Relaxed structures from a DFT study of an ordered monolayer of the phosphonic acid C11H26NO3P (R-PO(OH)2 → RPO3H* + ½ H2, R = 11-aminoundecyl) on bare Cu(111)

They can include metastable forms, forms that only their symmetry keeps from distorting, and reference structures, such as a clean host or a free molecule. Many lattices were held, and may come from another functional. Learned potentials proposed many of the starting structures, and made any amorphous part.

A free molecule (11 C, 26 H, 1 N, 3 O and 1 P atoms), relaxed in rev-vdW-DF2:
42
pbc="F F F"
O 1.237 1.178 -7.23
P 0.249 -0.102 -7.248
O 0.944 -1.383 -7.505
O -0.882 0.263 -8.343
C -0.655 0.097 -5.706
C 0.22 -0.115 -4.465
C -0.571 0.054 -3.167
C 0.281 -0.146 -1.913
C -0.504 0.041 -0.614
C 0.343 -0.152 0.643
C -0.443 0.041 1.94
C 0.403 -0.152 3.198
C -0.382 0.044 4.495
C 0.467 -0.153 5.75
C -0.314 0.058 7.042
N 0.544 -0.181 8.21
H 2.107 0.953 -7.612
H -0.775 -0.275 -9.15
H -1.105 1.105 -5.71
H -1.484 -0.63 -5.733
H 1.059 0.603 -4.48
H 0.668 -1.123 -4.502
H -1.414 -0.662 -3.155
H -1.024 1.063 -3.145
H 0.726 -1.158 -1.93
H 1.13 0.562 -1.932
H -1.353 -0.667 -0.595
H -0.95 1.054 -0.601
H 1.194 0.554 0.623
H 0.787 -1.166 0.633
H -0.887 1.055 1.949
H -1.294 -0.665 1.96
H 0.846 -1.166 3.189
H 1.255 0.553 3.178
H -1.234 -0.662 4.515
H -0.825 1.057 4.503
H 1.322 0.55 5.727
H 0.902 -1.168 5.762
H -1.148 -0.665 7.086
H -0.773 1.07 7.023
H 0.021 -0.059 9.079
H 1.312 0.494 8.23

A free molecule (11 C, 26 H, 1 N, 3 O and 1 P atoms), relaxed in rev-vdW-DF2:
42
pbc="F F F"
O -1.213 1.194 -7.153
P -0.133 -0.001 -7.305
O 0.658 0.072 -8.552
O -0.998 -1.36 -7.159
C 0.735 0.063 -5.731
C -0.158 -0.012 -4.486
C 0.655 0.047 -3.19
C -0.22 -0.026 -1.939
C 0.576 0.029 -0.635
C -0.303 -0.043 0.614
C 0.488 0.011 1.921
C -0.393 -0.061 3.167
C 0.396 -0.008 4.475
C -0.49 -0.081 5.717
C 0.297 -0.011 7.021
N -0.605 -0.121 8.175
H -1.344 1.652 -8.005
H -1.093 -1.807 -8.021
H 1.319 0.999 -5.744
H 1.459 -0.77 -5.75
H -0.746 -0.944 -4.511
H -0.883 0.819 -4.505
H 1.385 -0.784 -3.177
H 1.249 0.979 -3.171
H -0.95 0.805 -1.956
H -0.816 -0.957 -1.965
H 1.173 0.96 -0.609
H 1.306 -0.802 -0.617
H -1.033 0.788 0.595
H -0.9 -0.974 0.587
H 1.219 -0.82 1.94
H 1.085 0.943 1.948
H -0.99 -0.992 3.139
H -1.123 0.77 3.147
H 0.995 0.922 4.501
H 1.124 -0.841 4.496
H -1.222 0.75 5.693
H -1.081 -1.014 5.71
H 1.003 -0.859 7.066
H 0.912 0.914 7.021
H -0.083 -0.096 9.052
H -1.256 0.668 8.194

A free molecule (11 C, 26 H, 1 N, 3 O and 1 P atoms), relaxed in rev-vdW-DF2:
42
pbc="F F F"
O -1.212 1.161 -7.221
P -0.279 -0.16 -7.227
O -1.031 -1.415 -7.446
O 0.846 0.139 -8.346
C 0.656 0.026 -5.702
C -0.215 -0.114 -4.449
C 0.596 0.02 -3.159
C -0.258 -0.117 -1.899
C 0.54 0.036 -0.605
C -0.316 -0.097 0.655
C 0.478 0.061 1.951
C -0.381 -0.071 3.208
C 0.41 0.089 4.507
C -0.452 -0.043 5.762
C 0.346 0.116 7.06
N -0.415 0.001 8.308
H -2.102 0.961 -7.568
H 0.71 -0.414 -9.139
H 1.159 1.008 -5.732
H 1.444 -0.746 -5.724
H -1.007 0.655 -4.465
H -0.726 -1.092 -4.468
H 1.395 -0.746 -3.146
H 1.11 0.999 -3.15
H -1.064 0.641 -1.922
H -0.764 -1.101 -1.905
H 1.046 1.02 -0.602
H 1.346 -0.722 -0.581
H -0.819 -1.082 0.652
H -1.124 0.658 0.627
H 0.981 1.047 1.953
H 1.287 -0.693 1.979
H -0.883 -1.056 3.205
H -1.19 0.684 3.179
H 1.218 -0.666 4.537
H 0.912 1.075 4.509
H -1.259 0.715 5.74
H -0.954 -1.029 5.765
H 1.151 -0.639 7.088
H 0.849 1.099 7.063
H -1.156 0.705 8.343
H -0.874 -0.911 8.367

A free molecule (11 C, 26 H, 1 N, 3 O and 1 P atoms), relaxed in rev-vdW-DF2:
42
pbc="F F F"
O 1.393 -1.047 -7.301
P 0.311 0.153 -7.244
O 0.947 1.467 -7.436
O -0.786 -0.263 -8.364
C -0.609 -0.076 -5.709
C 0.258 0.146 -4.464
C -0.538 -0.02 -3.168
C 0.306 0.193 -1.912
C -0.484 0.013 -0.616
C 0.36 0.206 0.644
C -0.426 0.001 1.939
C 0.416 0.185 3.201
C -0.369 -0.038 4.494
C 0.476 0.145 5.754
C -0.309 -0.091 7.04
N 0.542 0.13 8.215
H 1.013 -1.901 -7.58
H -0.682 0.275 -9.172
H -1.446 0.642 -5.737
H -1.052 -1.088 -5.711
H 1.104 -0.564 -4.47
H 0.698 1.156 -4.506
H -1.386 0.691 -3.166
H -0.986 -1.032 -3.14
H 0.748 1.206 -1.936
H 1.158 -0.513 -1.92
H -0.935 -0.998 -0.601
H -1.331 0.725 -0.601
H 1.214 -0.497 0.622
H 0.8 1.221 0.639
H -1.28 0.705 1.964
H -0.868 -1.014 1.94
H 1.275 -0.513 3.171
H 0.851 1.202 3.207
H -1.226 0.661 4.523
H -0.803 -1.055 4.484
H 1.335 -0.552 5.723
H 0.904 1.163 5.783
H -0.765 -1.104 7.002
H -1.145 0.629 7.093
H 0.013 0.006 9.08
H 1.305 -0.552 8.236

A slab (22 C, 28 Cu, 50 H, 2 N, 6 O and 2 P atoms), relaxed in rev-vdW-DF2 with the first 14 atoms held:
110
Lattice="-6.2938 6.5407 0 -3.7763 -2.1802 0 0 0 42" pbc="T T F"
Cu -3.776 -0.727 1
Cu -1.259 -0.727 1
Cu -5.035 1.453 1
Cu -2.518 1.453 1
Cu -8.811 3.634 1
Cu -6.294 3.634 1
Cu -3.776 3.634 1
Cu -2.518 -1.453 3.055
Cu -6.294 0.727 3.055
Cu -3.776 0.727 3.055
Cu -1.259 0.727 3.055
Cu -7.553 2.907 3.055
Cu -5.035 2.907 3.055
Cu -6.294 5.087 3.055
Cu -5.021 -0.004 5.112
Cu -2.51 -0.016 5.144
Cu -3.792 2.203 5.132
Cu -6.305 2.165 5.167
Cu -10.056 4.361 5.204
Cu -7.552 4.378 5.167
Cu -5.014 4.375 5.175
Cu -2.519 1.456 7.085
Cu -5.078 1.446 7.175
Cu -6.286 3.627 7.154
Cu -3.772 -0.697 7.254
Cu -1.25 -0.701 7.285
Cu -8.777 3.63 7.277
Cu -3.789 3.604 7.365
O -4.405 0.596 8.928
O -1.058 -0.239 9.306
O -3.781 3.054 9.302
O -8.665 3.545 9.309
H -1.984 0.677 10.046
P -3.964 1.683 9.956
H -7.414 3.87 10.015
P -6.194 5.691 10.127
O -6.581 4.224 10.535
O -2.641 1.178 10.658
H -6.076 2.029 10.966
H -3.171 -1.079 11.325
C -5.089 1.745 11.354
C -9.635 4.418 11.648
H -5.172 0.71 11.724
H -4.458 3.701 12.048
H -8.655 4.046 12.002
H -1.584 0.298 12.417
C -4.629 2.693 12.465
C -0.589 0.009 12.787
H -3.657 2.352 12.869
H -6.618 3.123 13.177
H -6.968 5.518 13.173
H -3.772 -0.213 13.484
C -5.653 2.78 13.597
C -3.96 -1.217 13.915
H -5.842 1.767 14.004
H -2.994 -1.542 14.349
H -5.006 4.716 14.311
H -2.186 1.426 14.582
C -5.227 3.714 14.728
C -1.227 1.089 15.024
H -4.273 3.356 15.163
H -7.227 4.197 15.395
H -1.43 0.093 15.462
H -4.367 0.868 15.684
C -6.271 3.849 15.836
C -4.588 -0.121 16.13
H -6.485 2.851 16.266
H -5.631 5.8 16.518
H -3.636 -0.466 16.58
H -2.807 2.583 16.78
C -5.856 4.807 16.953
C -5.636 0.043 17.229
H -4.907 4.456 17.403
H -7.859 5.312 17.597
H -2.093 1.233 17.666
H -4.969 1.989 17.905
C -6.909 4.964 18.05
C -5.209 1 18.341
H -7.131 3.973 18.491
H -3.745 -1.801 18.713
H -4.264 0.636 18.793
H -7.196 1.556 18.987
C -6.495 5.933 19.157
C -6.259 1.173 19.438
H -5.55 5.58 19.615
H -2.201 -0.081 19.788
H -2.739 2.364 19.863
H -5.537 3.09 20.132
C -1.258 -0.436 20.248
C -5.82 2.11 20.562
H -7.785 5.117 20.688
H -4.388 -0.654 20.917
H -4.905 1.708 21.038
H -7.811 2.706 21.172
C -0.841 0.536 21.352
C -6.884 2.316 21.639
H -3.675 -2.001 21.815
H -2.843 1.054 21.983
H -7.146 1.343 22.093
H -6.131 4.238 22.28
C -1.899 0.704 22.436
C -6.44 3.282 22.74
H -2.117 -0.289 22.883
H -5.542 2.872 23.236
N -5.262 -0.475 23.433
H -8.298 3.921 23.356
N -7.428 3.587 23.782
H -4.446 -0.817 23.951
H -2.228 1.828 24.128
H -7.679 2.74 24.3

A slab (22 C, 28 Cu, 50 H, 2 N, 6 O and 2 P atoms), relaxed in rev-vdW-DF2 with the first 14 atoms held:
110
Lattice="-6.2938 6.5407 0 -3.7763 -2.1802 0 0 0 42" pbc="T T F"
Cu -3.776 -0.727 1
Cu -1.259 -0.727 1
Cu -5.035 1.453 1
Cu -2.518 1.453 1
Cu -8.811 3.634 1
Cu -6.294 3.634 1
Cu -3.776 3.634 1
Cu -2.518 -1.453 3.055
Cu -6.294 0.727 3.055
Cu -3.776 0.727 3.055
Cu -1.259 0.727 3.055
Cu -7.553 2.907 3.055
Cu -5.035 2.907 3.055
Cu -6.294 5.087 3.055
Cu -6.286 2.177 5.111
Cu -5.008 4.366 5.141
Cu -5.051 -0.011 5.162
Cu -2.507 0.001 5.179
Cu -3.775 2.171 5.175
Cu -7.564 4.379 5.169
Cu -6.289 6.52 5.16
Cu -6.253 3.654 7.123
Cu -3.8 -0.749 7.169
Cu -5.032 1.447 7.206
Cu -3.755 3.653 7.204
Cu -2.553 1.409 7.302
Cu -8.771 3.625 7.258
Cu -7.554 5.81 7.297
O -6.155 1.769 8.924
O -1.034 -0.273 9.245
O -3.048 1.556 9.345
O -8.642 3.403 9.275
P -6.252 0.651 9.998
H -7.393 3.818 9.986
H -4.052 0.809 10.084
P -6.2 5.658 10.069
O -6.602 4.201 10.538
O -4.84 0.392 10.633
H -4.552 3.417 10.929
H -3.094 -1.151 11.335
C -3.529 3.388 11.34
H -6.994 2.251 11.517
C -9.614 4.345 11.603
H -8.673 3.897 11.97
H -1.535 0.396 12.365
H -3.806 1.577 12.527
C -0.606 -0.097 12.7
C -3.511 2.631 12.673
H -7.147 5.385 12.893
H -6.267 0.451 13.098
H -5.489 3.346 13.171
C -4.486 3.311 13.641
H -3.674 -0.563 13.819
H -7.957 2.189 13.774
C -3.88 -1.636 13.995
H -9.196 4.451 14.258
H -2.021 0.87 14.95
H -4.903 1.59 14.888
C -4.596 2.648 15.012
C -1.053 0.388 15.182
H -1.277 -0.686 15.332
H -3.599 2.624 15.495
H -6.588 3.37 15.455
C -5.588 3.359 15.933
H -5.292 4.423 16.038
H -4.016 -0.142 16.323
C -4.263 -1.21 16.476
H -3.3 -1.708 16.706
H -5.984 1.66 17.213
C -5.695 2.725 17.319
H -2.388 1.322 17.452
C -1.419 0.835 17.679
H -1.654 -0.234 17.844
H -4.695 2.722 17.797
H -7.697 3.416 17.775
C -6.691 3.427 18.242
H -6.412 4.496 18.338
H -4.42 0.332 18.8
C -4.615 -0.745 18.959
H -3.627 -1.202 19.162
H -7.027 1.722 19.531
C -6.768 2.795 19.631
H -2.744 1.658 19.961
H -5.762 2.821 20.097
H -8.782 3.429 20.115
C -1.735 1.26 20.184
H -1.88 0.18 20.383
C -7.771 3.47 20.568
H -7.519 4.545 20.658
H -4.864 0.849 21.233
C -4.967 -0.234 21.436
H -3.944 -0.6 21.643
H -4.28 3.939 21.874
C -7.804 2.833 21.957
H -3.109 2.033 22.428
H -6.792 2.881 22.406
H -6.045 5.571 22.514
C -2.068 1.745 22.67
H -2.106 0.673 22.944
C -8.793 3.496 22.909
H -8.582 4.588 22.95
H -5.28 1.438 23.576
C -5.382 0.371 23.878
H -4.374 0.048 24.19
N -4.971 5.029 24.23
H -7.821 2.997 24.647
H -3.428 2.779 24.813
H -5.644 5.466 24.865
N -2.517 2.354 25.014
H -5.925 0.634 25.85

A slab (22 C, 28 Cu, 50 H, 2 N, 6 O and 2 P atoms), relaxed in rev-vdW-DF2 with the first 14 atoms held:
110
Lattice="-6.2938 6.5407 0 -3.7763 -2.1802 0 0 0 42" pbc="T T F"
Cu -3.776 -0.727 1
Cu -1.259 -0.727 1
Cu -5.035 1.453 1
Cu -2.518 1.453 1
Cu -8.811 3.634 1
Cu -6.294 3.634 1
Cu -3.776 3.634 1
Cu -2.518 -1.453 3.055
Cu -6.294 0.727 3.055
Cu -3.776 0.727 3.055
Cu -1.259 0.727 3.055
Cu -7.553 2.907 3.055
Cu -5.035 2.907 3.055
Cu -6.294 5.087 3.055
Cu -6.294 2.182 5.098
Cu -3.761 2.169 5.131
Cu -5.052 4.363 5.138
Cu -5.024 -0.013 5.188
Cu -2.518 0.01 5.177
Cu -0.012 -0.002 5.193
Cu -7.573 4.359 5.182
Cu -3.782 3.644 7.115
Cu -5.005 1.493 7.155
Cu -6.328 3.604 7.204
Cu -3.774 -0.706 7.273
Cu -1.277 -0.73 7.252
Cu -2.498 1.517 7.304
Cu -8.853 3.561 7.263
O -2.4 -0.719 9.024
O -5.889 2.333 8.957
O -2.64 2.048 9.315
O -9 3.324 9.354
P -5.925 1.178 9.98
H -3.702 1.344 10.014
P -8.594 4.657 10.035
H -6.351 4.856 10.018
O -4.494 0.97 10.581
O -7.146 4.545 10.619
H -4.219 3.626 11.125
H -0.588 0.588 11.173
C -6.937 1.524 11.431
C -3.309 -1.561 11.49
H -6.758 2.582 11.683
H -3.106 -0.512 11.762
H -3.009 1.741 12.364
H -5.71 5.191 12.414
C -2.853 2.8 12.635
C -9.348 4.067 12.693
H -5.564 0.725 12.91
H -8.3 4.178 13.026
H -1.27 -0.011 13.5
H -4.799 3.093 13.537
C -0.22 0.049 13.849
C -3.734 3.143 13.837
H -3.837 -1.075 14.148
H -7.329 2.014 14.136
H -3.731 1.179 14.743
H -6.555 4.638 14.784
C -3.509 2.224 15.039
C -6.322 5.685 15.063
H -2.439 2.24 15.324
H -9.028 3.507 15.353
H -5.429 2.668 15.933
H -1.94 -0.427 15.997
C -4.368 2.603 16.247
C -0.866 -0.439 16.269
H -0.608 0.606 16.534
H -4.091 3.623 16.582
H -4.58 0.627 17.1
H -7.36 4.204 17.304
C -4.258 1.636 17.427
C -6.943 5.214 17.493
H -5.856 5.068 17.644
H -3.197 1.536 17.726
H -6.13 2.278 18.298
H -2.334 -0.59 18.649
C -5.094 2.073 18.631
C -7.538 5.799 18.772
H -0.809 0.265 18.927
H -4.703 3.039 19.008
H -5.593 0.119 19.42
C -5.139 1.063 19.78
H -7.838 4.005 19.957
H -6.201 4.666 20.033
C -7.27 4.954 20.016
H -4.107 0.81 20.095
H -6.944 1.872 20.646
C -5.931 1.577 20.984
H -2.382 -0.578 21.326
H -0.747 0.098 21.338
C -7.603 5.685 21.316
H -5.457 2.505 21.358
H -2.774 1.83 21.772
C -6.058 0.573 22.129
H -5.05 0.286 22.486
H -6.225 4.517 22.516
H -7.906 3.972 22.61
C -7.27 4.877 22.568
H -4.083 3.619 22.949
C -6.86 1.127 23.303
H -6.359 2.04 23.686
H -0.481 0.015 23.827
H -2.186 -0.473 23.906
C -7.443 5.674 23.855
N -3.288 2.278 24.336
H -2.392 2.058 24.782
N -7.061 4.856 25.02
H -3.898 2.645 25.073
H -7.679 4.04 25.087
H -7.193 5.386 25.885

A slab (22 C, 28 Cu, 50 H, 2 N, 6 O and 2 P atoms), relaxed in rev-vdW-DF2 with the first 14 atoms held:
110
Lattice="-6.2938 6.5407 0 -3.7763 -2.1802 0 0 0 42" pbc="T T F"
Cu -3.776 -0.727 1
Cu -1.259 -0.727 1
Cu -5.035 1.453 1
Cu -2.518 1.453 1
Cu -8.811 3.634 1
Cu -6.294 3.634 1
Cu -3.776 3.634 1
Cu -2.518 -1.453 3.055
Cu -6.294 0.727 3.055
Cu -3.776 0.727 3.055
Cu -1.259 0.727 3.055
Cu -7.553 2.907 3.055
Cu -5.035 2.907 3.055
Cu -6.294 5.087 3.055
Cu -6.29 2.173 5.125
Cu -3.764 2.153 5.129
Cu -5.038 4.369 5.122
Cu -5.032 -0.009 5.182
Cu -2.506 0.001 5.194
Cu -10.063 4.355 5.178
Cu -7.55 4.367 5.174
Cu -3.778 3.63 7.11
Cu -3.757 -0.72 7.228
Cu -5.048 1.434 7.198
Cu -8.786 3.6 7.244
Cu -6.294 3.624 7.191
Cu -2.507 1.46 7.293
Cu -7.521 5.803 7.278
O -4.992 2.657 8.865
O -2.614 1.845 9.306
O -8.656 3.552 9.325
O -3.766 -0.829 9.44
O -1.286 -0.715 9.511
H -0.797 0.726 9.557
P -3.843 2.519 9.906
P -8.736 4.954 9.938
H -7.8 2.53 9.957
O -7.284 1.783 10.443
H -4.578 0.632 11.169
C -4.373 1.685 11.414
H -5.336 2.147 11.688
C -8.956 4.869 11.733
H -3.711 -1.993 11.882
H -2.603 -0.626 12.08
H -2.39 1.39 12.273
H -8.154 2.925 12.258
H -6.966 4.225 12.363
C -3.365 1.829 12.562
C -8.027 3.976 12.562
H -3.163 2.898 12.747
H -4.125 0.119 13.654
C -3.868 1.177 13.85
H -4.818 1.66 14.15
C -8.334 4.128 14.055
H -9.429 4.028 14.207
H -8.076 5.153 14.384
H -1.911 0.795 14.691
H -4.154 4.269 14.657
H -6.53 3.168 14.786
C -2.873 1.245 15.008
C -7.625 3.113 14.951
H -2.644 2.3 15.245
H -3.632 -0.515 16.006
C -3.375 0.531 16.262
C -7.928 3.333 16.434
H -4.323 0.999 16.592
H -9.027 3.391 16.576
H -7.532 4.321 16.742
H -1.433 0.063 17.093
H -4.039 3.455 17.095
H -6.276 2.147 17.181
C -2.382 0.533 17.423
C -7.366 2.253 17.357
H -2.122 1.574 17.691
H -3.168 -1.239 18.382
C -2.908 -0.199 18.656
C -7.609 2.545 18.838
H -3.859 0.271 18.977
H -4.914 4.907 19.004
H -7.096 3.489 19.112
H -3.914 2.676 19.536
H -7.284 5.837 19.526
H -6.07 1.208 19.563
C -1.936 -0.214 19.834
C -7.137 1.428 19.768
H -1.664 0.825 20.1
H -9.057 4.578 20.807
C -2.499 -0.92 21.067
C -7.302 1.762 21.251
H -3.451 -0.432 21.354
H -6.727 2.682 21.48
H -4.586 4.189 21.457
H -5.807 0.342 21.929
H -3.692 1.914 21.996
H -6.9 5.119 22.001
C -3.069 2.814 22.176
C -7.848 5.627 22.269
H -1.289 0.128 22.528
H -8.71 3.907 23.267
C -8.449 4.953 23.507
C -3.132 3.181 23.655
H -3.113 -1.093 23.759
H -6.245 1.865 23.844
H -4.162 3.521 23.904
H -3.307 1.27 24.408
N -2.664 2.064 24.488
H -6.736 4.456 24.545
N -7.62 4.945 24.714
H -7.373 5.901 24.984
H -2.654 2.332 25.475

A slab (11 C, 16 Cu, 25 H, 1 N, 3 O and 1 P atoms), relaxed in rev-vdW-DF2 with the first 8 atoms held:
57
Lattice="5.035 0 0 2.5175 4.3604 0 0 0 42" pbc="T T F"
Cu 2.518 1.453 1
Cu 5.035 1.453 1
Cu 3.776 3.634 1
Cu 6.294 3.634 1
Cu 1.259 0.727 3.055
Cu 3.776 0.727 3.055
Cu 2.518 2.907 3.055
Cu 5.035 2.907 3.055
Cu 2.508 0.009 5.148
Cu 1.269 2.167 5.132
Cu 2.521 4.359 5.099
Cu 3.767 2.179 5.157
Cu 6.292 3.629 7.113
Cu 5.042 1.456 7.165
Cu 3.791 3.633 7.202
Cu 2.531 1.444 7.3
O 2.949 4.092 9.003
O 2.573 1.573 9.428
P 2.346 3.006 9.909
H 5.543 4.258 9.851
O 5.799 3.297 10.003
H 5.454 1.012 11.457
H 4.058 3.056 11.537
C 2.968 3.211 11.589
C 5.148 0.228 12.173
H 2.545 2.4 12.209
H 4.051 0.324 12.283
H 1.884 0.418 13.401
C 0.783 0.468 13.526
H 5.667 2.628 13.458
C 5.437 1.803 14.161
H 3.043 4.005 14.221
H 4.339 1.838 14.309
H 2.2 2.022 15.344
H 5.994 4.219 15.429
C 6.137 2.061 15.494
C 5.762 3.396 16.133
H 0.869 1.238 16.197
H 4.666 3.433 16.287
H 2.531 3.614 17.307
H 3.799 1.448 17.403
C 6.47 3.651 17.463
C 3.577 0.623 18.107
H 6.24 2.826 18.165
H 2.481 0.655 18.267
H 5.386 0.873 19.263
C 4.291 0.88 19.433
H 4.086 3.035 19.395
H 4.096 0.044 20.132
C 3.884 2.196 20.09
H 2.792 2.207 20.268
H 5.695 2.469 21.239
H 1.786 0.139 21.44
C 4.595 2.458 21.414
N 4.091 3.691 22.033
H 4.4 1.62 22.107
H 4.556 3.86 22.928

A slab (11 C, 16 Cu, 25 H, 1 N, 3 O and 1 P atoms), relaxed in rev-vdW-DF2 with the first 8 atoms held:
57
Lattice="5.035 0 0 2.5175 4.3604 0 0 0 42" pbc="T T F"
Cu 2.518 1.453 1
Cu 5.035 1.453 1
Cu 3.776 3.634 1
Cu 6.294 3.634 1
Cu 1.259 0.727 3.055
Cu 3.776 0.727 3.055
Cu 2.518 2.907 3.055
Cu 5.035 2.907 3.055
Cu 6.294 2.183 5.1
Cu 2.523 4.351 5.135
Cu 2.503 0.001 5.16
Cu 3.763 2.192 5.152
Cu 5.03 1.457 7.119
Cu 2.526 1.458 7.208
Cu 6.295 3.646 7.168
Cu 3.782 3.628 7.303
O 1.642 1.903 9.002
O 3.797 3.746 9.436
P 1.043 0.819 9.914
H 4.237 2.064 9.854
O 4.494 1.102 10.001
H 6.653 3.194 11.485
H 2.743 0.884 11.557
C 1.652 1.03 11.599
H 1.23 0.213 12.212
C 6.331 2.402 12.186
H 5.231 2.493 12.269
H 4.316 0.431 13.506
H 3.032 2.576 13.47
C 1.928 2.63 13.56
H 1.644 1.803 14.241
C 6.569 3.963 14.193
H 5.467 4.006 14.301
H 3.29 4.161 15.443
H 4.567 2.003 15.496
C 7.223 4.205 15.553
C 4.316 1.177 16.19
H 6.959 3.377 16.24
H 3.215 1.216 16.314
H 1.052 1.391 17.415
C 4.986 1.426 17.54
H 4.841 3.584 17.484
H 4.738 0.599 18.233
C 4.595 2.757 18.178
H 3.494 2.793 18.304
H 6.369 2.99 19.39
H 2.577 0.806 19.468
C 5.27 3.01 19.527
H 5.044 2.18 20.222
C 4.86 4.336 20.164
H 1.246 0.004 20.309
H 4.124 0.21 21.366
C 3.02 0.241 21.504
H 2.786 2.29 21.469
N 2.539 1.505 22.08
H 5.291 3.788 22.209
H 2.991 1.687 22.979

A slab (11 C, 16 Cu, 25 H, 1 N, 3 O and 1 P atoms), relaxed in rev-vdW-DF2 with the first 8 atoms held:
57
Lattice="-2.5175 4.3604 0 -3.7763 -2.1802 0 0 0 42" pbc="T T F"
Cu -3.776 -0.727 1
Cu -1.259 -0.727 1
Cu -5.035 1.453 1
Cu -2.518 1.453 1
Cu -2.517 -1.454 3.055
Cu -3.776 0.727 3.055
Cu -1.259 0.727 3.055
Cu -2.517 2.907 3.055
Cu -6.271 2.191 5.111
Cu -3.74 2.194 5.145
Cu -5.017 -0.013 5.159
Cu -2.505 0.009 5.171
Cu -4.995 1.455 7.141
Cu -3.728 -0.729 7.226
Cu -3.729 3.646 7.188
Cu -2.517 1.479 7.292
O -3.917 -1.659 9.059
O -2.544 1.362 9.35
P -1.173 1.117 10.038
H -3.699 0.773 10.077
O -4.421 0.288 10.647
H -1.743 -0.951 10.982
C -1.442 0.013 11.433
H -5.66 1.701 11.79
H -2.321 0.391 11.984
C -2.768 4.179 12.372
H -3.784 -1.408 12.873
H -3.395 2.181 12.899
C -3.063 3.102 13.417
H -4.802 0.26 13.675
H -3.92 3.417 14.045
C -1.869 2.772 14.309
H -2.562 0.793 14.836
H -5.294 1.507 14.822
C -2.183 1.698 15.349
H -3.944 -1.224 15.584
H -3.015 2.046 15.993
C -0.993 1.321 16.226
H -4.378 0.045 16.729
H -1.725 -0.638 16.772
C -1.326 0.263 17.275
H -5.614 1.669 17.514
H -2.147 0.635 17.918
C -2.657 4.232 18.153
H -3.51 -1.405 18.648
H -3.406 2.284 18.711
C -3.005 3.186 19.211
H -4.777 0.233 19.461
H -3.829 3.568 19.845
C -1.823 2.797 20.097
H -2.63 0.871 20.641
H -5.191 1.509 20.607
C -2.178 1.75 21.146
H -4.083 -1.254 21.416
H -2.962 2.146 21.816
N -1.011 1.417 21.974
H -1.28 0.78 22.728

A slab (11 C, 20 Cu, 25 H, 1 N, 3 O and 1 P atoms), relaxed in rev-vdW-DF2 with the first 10 atoms held:
61
Lattice="-5.035 4.3604 0 -3.7763 -2.1802 0 0 0 42" pbc="T T F"
Cu -3.776 -0.727 1
Cu -1.259 -0.727 1
Cu -7.552 1.453 1
Cu -5.035 1.453 1
Cu -2.518 1.453 1
Cu -2.518 -1.453 3.055
Cu -6.294 0.727 3.055
Cu -3.776 0.727 3.055
Cu -1.259 0.727 3.055
Cu -5.035 2.907 3.055
Cu -2.521 -0.021 5.123
Cu -6.282 2.152 5.142
Cu -5.038 4.356 5.132
Cu -5.045 -0.017 5.189
Cu -3.784 2.137 5.156
Cu -3.746 -0.784 7.223
Cu -7.571 1.423 7.166
Cu -2.518 1.43 7.216
Cu -6.266 3.601 7.176
Cu -5.09 1.441 7.327
O -2.785 0.329 8.955
O -5.174 1.122 9.417
P -3.786 0.826 10.032
H -6.322 0.476 10.183
O -3.23 2.117 10.74
H -4.39 -1.312 10.757
H -6.915 3.233 11.19
C -3.941 -0.45 11.286
C -2.631 -0.871 11.961
H -4.684 -0.114 12.03
H -4.503 3.63 12.264
H -2.22 -0.025 12.542
H -5.808 1.684 12.835
C -7.884 2.281 12.872
H -3.625 -1.841 13.624
C -6.614 1.816 13.582
H -3.337 1.898 13.644
H -6.259 2.607 14.271
H -4.721 -0.049 14.436
C -6.812 0.512 14.354
C -5.576 0.059 15.132
H -3.885 2.805 15.055
H -2.32 0.14 15.179
H -5.276 0.854 15.841
C -2.009 0.93 15.892
H -3.71 -1.867 15.959
H -2.85 1.045 16.601
C -0.777 0.458 16.662
H -6.423 2.746 16.743
H -4.227 -0.929 17.362
H -3.996 2.843 17.433
C -6.056 3.524 17.439
H -1.838 -0.664 18.165
H -5.451 0.936 18.217
C -4.813 3.003 18.16
C -5.057 1.698 18.91
H -4.446 3.772 18.868
N -3.806 1.171 19.479
H -5.851 1.865 19.671
H -3.973 0.274 19.942
H -3.442 1.81 20.192

A slab (11 C, 20 Cu, 25 H, 1 N, 3 O and 1 P atoms), relaxed in rev-vdW-DF2 with the first 10 atoms held:
61
Lattice="-5.035 4.3604 0 -3.7763 -2.1802 0 0 0 42" pbc="T T F"
Cu -3.776 -0.727 1
Cu -1.259 -0.727 1
Cu -7.552 1.453 1
Cu -5.035 1.453 1
Cu -2.518 1.453 1
Cu -2.518 -1.453 3.055
Cu -6.294 0.727 3.055
Cu -3.776 0.727 3.055
Cu -1.259 0.727 3.055
Cu -5.035 2.907 3.055
Cu -5.042 -0.013 5.147
Cu -2.522 -0.024 5.115
Cu -5.023 4.327 5.128
Cu -6.295 2.131 5.183
Cu -3.798 2.163 5.177
Cu -3.775 -0.763 7.178
Cu -2.511 1.394 7.185
Cu -6.306 3.626 7.163
Cu -7.566 1.442 7.28
Cu -5.033 1.387 7.306
O -4.66 1.294 9.281
O -7.717 1.567 9.292
H -6.841 2.509 9.974
P -4.651 2.607 10.07
O -6.111 3.11 10.407
H -5.576 -0.151 11.058
H -2.745 0.57 11.327
C -2.564 1.585 11.72
C -3.86 2.4 11.677
H -7.477 1.238 12.077
H -4.622 1.931 12.326
H -3.751 -1.098 12.72
H -0.977 -0.35 12.981
C -2.053 1.511 13.162
C -0.79 0.674 13.352
H -5.649 0.356 13.543
H -2.855 1.098 13.807
H -7.067 2.356 14.433
H -4.305 3.11 14.691
C -4.115 -1.553 14.813
C -7.9 1.962 15.05
H -3.932 -0.523 15.177
H -1.167 0.232 15.436
H -5.384 1.46 16.128
H -2.623 2.215 16.375
C -7.463 1.914 16.515
C -6.216 1.063 16.744
H -7.28 2.943 16.882
H -4.521 3.698 17.128
H -3.696 0.534 17.777
H -4.728 -0.885 18.056
C -5.77 1.002 18.206
C -4.521 0.145 18.404
H -5.584 2.03 18.576
H -6.596 0.597 18.822
H -2.935 -1.629 19.598
N -2.789 -0.676 19.944
C -4.048 0.082 19.851
H -3.853 1.106 20.222
H -4.865 -0.341 20.473
H -2.491 -0.764 20.919
